Relaxed point defects in Er2ZnS4 (Pnma)

Each is one defect in a periodic cell, named by the atoms that it adds and removes. Nearby atoms may have rearranged, and its site needn't be the most stable one. Unless it was free, the lattice is the bulk crystal's, which may come from another functional.

Ba in place of one Er atom (BaEr15S32Zn8, charge +1), loosely relaxed in r2SCAN:
56
Lattice="0 7.7912 -6.2698 0 7.7912 6.2698 13.3718 0 0" pbc="T T T"
S 9.026 7.629 -4.738
S 12.526 5.927 -4.619
S 5.727 9.748 -4.622
S 2.917 7.234 -3.992
Zn 1.232 5.565 -3.608
Er 6.775 7.739 -3.329
Er 6.658 3.87 -3.073
Er 10.253 5.827 -3.107
Ba 3.151 10.06 -2.921
Zn 11.922 9.731 -2.581
S 4.181 7.229 -2.325
S 7.872 5.855 -1.767
S 4.393 3.734 -1.593
S 7.638 9.633 -1.574
S 0.631 9.734 -1.554
S 0.895 1.942 -1.529
S 11.07 3.814 -1.522
S 11.004 7.857 -1.499
S 11.005 11.628 -1.526
S 4.879 11.922 -1.471
S 1.07 5.815 -1.384
S 1.255 13.712 -1.335
Zn 5.454 1.912 -0.584
Zn 5.985 10.411 -0.25
Er 3.449 5.786 -0.058
Er 9.731 1.983 0.015
Er 13.278 7.804 0.011
Er 13.278 11.707 -0.022
Er 3.633 13.606 0.035
Er 13.256 3.928 0.057
Er 9.799 9.728 0.059
Zn 7.871 5.923 0.495
Zn 8.03 13.557 0.484
S 12.108 1.9 1.405
S 2.109 4.189 1.444
S 2.253 7.776 1.439
S 12.129 9.774 1.439
S 2.22 11.647 1.428
S 5.896 13.534 1.431
S 9.023 4.091 1.492
S 5.714 5.81 1.46
S 8.857 7.72 1.601
S 8.933 11.734 1.634
S 12.429 5.905 1.689
S 5.436 9.69 1.755
Zn 1.237 6.019 2.613
Er 6.863 3.881 3.01
Er 10.221 5.875 3.114
Er 6.629 7.719 3.145
Er 3.067 9.72 3.136
Zn 12.134 9.825 3.686
S 7.951 5.843 4.497
S 4.373 7.878 4.693
S 11.011 7.967 4.651
S 7.614 9.683 4.688
Er 13.085 7.787 6.109

Ba in place of one Er atom (BaEr15S32Zn8, charge +3), loosely relaxed in r2SCAN:
56
Lattice="0 7.7912 -6.2698 0 7.7912 6.2698 13.3718 0 0" pbc="T T T"
S 9.061 7.633 -4.769
S 12.35 5.993 -4.72
S 5.664 9.673 -4.642
S 2.937 6.377 -4.019
Ba 2.796 9.514 -3.598
Er 6.831 7.71 -3.42
Zn 0.609 5.555 -3.322
Er 10.198 5.864 -3.025
S 4.173 6.868 -2.484
Zn 12.092 9.741 -2.509
S 7.822 5.88 -1.766
S 4.465 11.405 -1.704
S 7.608 9.619 -1.592
S 10.992 11.628 -1.585
S 0.922 2.085 -1.504
S 4.467 3.743 -1.507
S 11.097 7.905 -1.47
S 11.122 3.906 -1.438
S 0.824 9.869 -1.421
S 1.071 5.932 -1.234
S 1.319 13.806 -1.247
Zn 5.646 1.953 -0.598
Zn 5.847 10.265 -0.342
Er 3.869 13.482 -0.342
Er 13.135 11.836 -0.159
Er 9.783 2.022 0.046
Er 9.773 9.749 0.039
Er 3.481 5.809 0.055
Er 13.282 7.952 0.141
Er 13.259 4.027 0.202
Zn 8.142 13.522 0.447
Zn 7.871 5.879 0.498
S 5.949 13.478 1.281
S 12.232 1.909 1.473
S 8.953 4.052 1.535
S 5.723 5.844 1.487
S 8.89 7.711 1.543
S 2.289 7.891 1.5
S 12.154 9.966 1.457
S 2.131 4.321 1.607
S 8.999 11.744 1.665
S 12.442 6.023 1.795
S 5.42 9.727 1.756
S 2.444 12.127 1.784
Zn 1.242 6.167 2.708
Er 6.721 3.844 3.02
Er 10.16 5.893 3.092
Er 6.716 7.769 3.086
Er 6.699 11.668 3.148
Er 3.17 9.708 3.293
Zn 12.119 9.921 3.708
S 7.862 5.804 4.475
S 11.011 8.029 4.615
S 7.727 9.716 4.639
S 4.481 7.907 4.694
Er 13.096 7.888 6.03

Ba in place of one Er atom (BaEr15S32Zn8, charge +2, atomic moments summing to 0.7 μB), loosely relaxed in r2SCAN:
56
Lattice="0 7.7912 -6.2698 0 7.7912 6.2698 13.3718 0 0" pbc="T T T"
Ba 0.397 7.987 -6.051
S 8.939 7.667 -4.736
S 5.419 9.778 -4.556
S 12.474 5.696 -4.523
S 2.841 7.39 -3.976
Zn 1.146 5.42 -3.515
Er 6.695 7.759 -3.33
Er 6.713 3.855 -3.071
Er 10.223 5.876 -3.112
Er 3.121 10.003 -3.09
Zn 12.064 9.764 -2.543
S 4.042 7.513 -2.267
S 0.868 2.36 -1.828
S 7.818 5.911 -1.754
S 0.899 9.736 -1.663
S 4.409 3.767 -1.643
S 10.963 3.817 -1.57
S 7.661 9.648 -1.633
S 4.605 11.556 -1.585
S 7.542 1.886 -1.492
S 11.119 7.891 -1.509
S 11.079 11.628 -1.504
S 1.415 13.463 -1.454
S 1.142 5.894 -1.331
Zn 5.382 1.939 -0.554
Zn 5.927 10.204 -0.329
Er 3.696 13.489 -0.055
Er 9.762 1.942 -0.026
Er 13.132 4.049 -0.037
Er 3.466 5.685 -0.023
Er 0.011 7.862 0.037
Er 9.824 9.717 0.042
Er 13.36 11.714 -0.036
Zn 7.897 5.924 0.521
Zn 8.004 13.562 0.507
S 2.108 3.915 1.447
S 12.147 9.769 1.387
S 2.303 11.715 1.446
S 11.933 2.233 1.501
S 8.975 4.093 1.52
S 5.705 5.84 1.473
S 2.32 7.653 1.48
S 5.845 13.512 1.456
S 8.861 7.743 1.636
S 8.947 11.75 1.617
S 12.438 5.972 1.683
S 5.475 9.692 1.754
Zn 1.241 5.865 2.57
Er 6.792 3.881 2.972
Er 3.08 9.716 3.088
Er 10.236 5.935 3.185
Er 6.623 7.735 3.18
Zn 12.063 9.777 3.664
S 7.87 5.785 4.515
S 4.319 7.886 4.73
S 11.12 7.952 4.74

Ba in place of one Er atom (BaEr31S64Zn16, charge -1), relaxed in r2SCAN:
112
Lattice="0 -7.7912 -12.5397 0 7.7912 -12.5397 13.3718 -7.7912 0" pbc="T T T"
Zn 1.206 -2.045 -22.521
Er 6.689 -3.884 -21.953
Zn 12.039 -5.838 -21.392
S 7.945 -1.984 -20.538
S 4.438 -3.993 -20.428
S 11.053 -7.696 -20.329
S 7.6 -5.843 -20.34
S 11.053 -3.986 -20.325
S 4.741 -0.025 -20.25
S 0.724 1.949 -20.295
S 1.203 -1.923 -20.234
Zn 5.436 -5.841 -19.368
Er 13.296 -7.798 -18.788
Er 9.776 -5.843 -18.774
Er 0.044 -3.9 -18.824
Er 13.296 -3.888 -18.786
Er 3.569 -1.932 -18.844
Zn 7.899 -1.946 -18.263
S 12.105 -5.844 -17.372
S 2.269 -3.792 -17.27
S 5.751 -1.958 -17.257
S 2.225 -0.085 -17.314
S 12.421 -9.785 -17.206
S 8.924 -7.901 -17.208
S 8.925 -3.787 -17.205
S 5.478 -5.844 -17.087
Zn 1.228 -1.936 -16.26
Er 10.235 -9.733 -15.655
Er 6.685 -7.792 -15.673
Er 3.14 -5.845 -15.685
Er 6.685 -3.896 -15.672
Er 10.234 -1.953 -15.654
Er 6.708 0.004 -15.681
Er 3.137 1.947 -15.743
Zn 12.116 -5.842 -15.113
S 7.895 -9.742 -14.266
S 7.894 -1.945 -14.263
S 4.449 0.126 -14.184
S 0.932 1.946 -14.193
S 4.448 3.768 -14.184
S 11.11 -11.791 -14.092
S 4.455 -7.688 -14.131
S 11.111 -7.692 -14.067
S 0.934 -5.843 -14.146
S 7.678 -5.844 -14.134
S 4.453 -4.001 -14.132
S 11.111 -3.994 -14.068
S 11.109 0.108 -14.096
S 7.641 1.947 -14.061
S 1.203 -1.918 -13.997
S 1.202 5.811 -13.997
Zn 5.524 -5.844 -13.115
Zn 5.473 1.948 -13.102
Er 13.365 -11.651 -12.57
Er 3.564 -9.796 -12.606
Er 3.565 -1.893 -12.607
Er 0.002 0.012 -12.574
Er 13.363 -0.037 -12.574
Er 0.003 3.882 -12.574
Er 9.812 -5.843 -12.508
Er 9.836 1.948 -12.51
Zn 7.929 -9.763 -11.988
Zn 7.925 -1.925 -11.985
S 12.195 -13.635 -11.138
S 2.202 -8.09 -11.143
S 12.172 -5.844 -11.147
S 2.206 -3.599 -11.14
S 2.25 -0.029 -11.054
S 2.247 3.924 -11.052
S 5.765 -9.729 -11.024
S 12.423 -9.704 -10.957
S 9.013 -7.94 -10.965
S 9.012 -3.748 -10.964
S 5.762 -1.959 -11.02
S 12.418 -1.984 -10.962
S 8.948 -11.603 -10.933
S 5.814 -5.845 -10.885
S 8.946 -0.083 -10.933
S 5.496 1.947 -10.821
Zn 1.214 -1.85 -9.979
Er 10.266 -9.746 -9.382
Er 6.791 -7.799 -9.41
Ba 3.114 -5.848 -9.42
Er 6.789 -3.89 -9.408
Er 10.264 -1.939 -9.381
Er 6.688 -0.012 -9.411
Er 3.147 1.947 -9.443
Zn 12.162 -5.844 -8.866
S 7.945 -1.912 -7.998
S 4.438 0.099 -7.885
S 0.958 1.947 -7.896
S 11.163 -7.693 -7.803
S 7.766 -5.844 -7.835
S 11.163 -3.995 -7.803
S 4.738 -3.873 -7.712
S 1.204 -1.974 -7.693
Zn 5.627 -5.844 -6.808
Er 3.57 -1.965 -6.304
Er 0.044 0.004 -6.284
Er 9.872 -5.844 -6.235
Zn 7.9 -1.954 -5.723
S 12.214 -5.843 -4.87
S 2.223 -3.809 -4.771
S 12.419 -9.692 -4.667
S 8.943 -7.895 -4.677
S 8.945 -3.794 -4.676
S 5.752 -1.94 -4.718
S 2.269 -0.103 -4.732
S 5.511 -5.845 -4.531
Zn 1.224 -1.957 -3.72
Er 6.707 -3.902 -3.141
Zn 12.147 -5.839 -2.592

Ba in place of one Er atom (BaEr31S64Zn16, atomic moments summing to 0.7 μB), relaxed in r2SCAN:
112
Lattice="0 -7.7912 -12.5397 0 7.7912 -12.5397 13.3718 -7.7912 0" pbc="T T T"
Zn 1.211 -2.048 -22.518
Er 6.692 -3.886 -21.954
Zn 12.013 -5.839 -21.397
S 7.95 -1.985 -20.534
S 4.443 -3.993 -20.428
S 11.048 -7.697 -20.321
S 7.602 -5.843 -20.339
S 11.047 -3.987 -20.317
S 0.698 1.948 -20.302
S 1.208 -1.921 -20.233
S 4.75 -0.026 -20.248
Zn 5.44 -5.84 -19.365
Er 13.296 -7.806 -18.778
Er 9.769 -5.844 -18.764
Er 0.044 -3.898 -18.824
Er 13.297 -3.88 -18.777
Er 3.572 -1.937 -18.839
Zn 7.908 -1.942 -18.26
S 12.104 -5.843 -17.371
S 2.271 -3.79 -17.269
S 5.759 -1.956 -17.26
S 2.228 -0.084 -17.316
S 12.425 -9.788 -17.198
S 8.929 -7.905 -17.204
S 8.931 -3.784 -17.201
S 5.479 -5.844 -17.086
Zn 1.233 -1.934 -16.255
Er 10.236 -9.738 -15.652
Er 6.686 -7.792 -15.672
Er 3.141 -5.844 -15.684
Er 6.686 -3.895 -15.672
Er 10.236 -1.945 -15.652
Er 6.714 0.005 -15.68
Er 3.142 1.948 -15.741
Zn 12.119 -5.842 -15.113
S 7.9 -9.739 -14.266
S 7.899 -1.947 -14.264
S 4.453 0.126 -14.186
S 0.932 1.947 -14.194
S 4.452 3.77 -14.186
S 11.109 -11.792 -14.09
S 4.456 -7.685 -14.131
S 11.114 -7.694 -14.07
S 0.933 -5.843 -14.145
S 7.678 -5.843 -14.129
S 4.456 -4.001 -14.131
S 11.114 -3.991 -14.071
S 11.108 0.112 -14.094
S 7.641 1.948 -14.062
S 1.204 -1.916 -13.994
S 1.205 5.811 -13.995
Zn 5.523 -5.842 -13.115
Zn 5.474 1.948 -13.102
Er 13.365 -11.651 -12.572
Er 3.568 -9.796 -12.605
Er 3.568 -1.89 -12.605
Er 0.005 0.015 -12.572
Er 13.362 -0.037 -12.576
Er 0.006 3.88 -12.573
Er 9.823 -5.843 -12.517
Er 9.833 1.949 -12.513
Zn 7.936 -9.762 -11.991
Zn 7.936 -1.922 -11.989
S 12.188 -13.635 -11.139
S 2.203 -8.091 -11.141
S 12.173 -5.843 -11.145
S 2.207 -3.596 -11.138
S 2.252 -0.029 -11.052
S 2.25 3.925 -11.051
S 5.774 -9.727 -11.024
S 12.426 -9.702 -10.956
S 9.018 -7.936 -10.968
S 9.018 -3.75 -10.968
S 5.773 -1.959 -11.024
S 12.423 -1.984 -10.959
S 8.953 -11.6 -10.933
S 5.816 -5.845 -10.886
S 8.952 -0.085 -10.931
S 5.499 1.947 -10.822
Zn 1.216 -1.847 -9.976
Er 10.269 -9.746 -9.383
Er 6.8 -7.802 -9.409
Ba 3.117 -5.846 -9.409
Er 6.799 -3.886 -9.409
Er 10.268 -1.94 -9.383
Er 6.691 -0.01 -9.412
Er 3.149 1.948 -9.44
Zn 12.158 -5.844 -8.865
S 7.949 -1.912 -7.994
S 4.444 0.1 -7.885
S 0.954 1.948 -7.897
S 11.161 -7.693 -7.802
S 7.768 -5.844 -7.833
S 11.162 -3.994 -7.803
S 4.748 -3.872 -7.709
S 1.209 -1.975 -7.693
Zn 5.631 -5.844 -6.805
Er 3.573 -1.959 -6.299
Er 0.044 0.002 -6.284
Er 9.878 -5.843 -6.232
Zn 7.908 -1.959 -5.72
S 12.217 -5.843 -4.87
S 2.227 -3.809 -4.774
S 12.424 -9.689 -4.658
S 8.949 -7.892 -4.676
S 8.951 -3.797 -4.673
S 5.76 -1.941 -4.72
S 2.272 -0.104 -4.73
S 5.516 -5.844 -4.531
Zn 1.231 -1.957 -3.717
Er 6.713 -3.901 -3.139
Zn 12.147 -5.838 -2.592
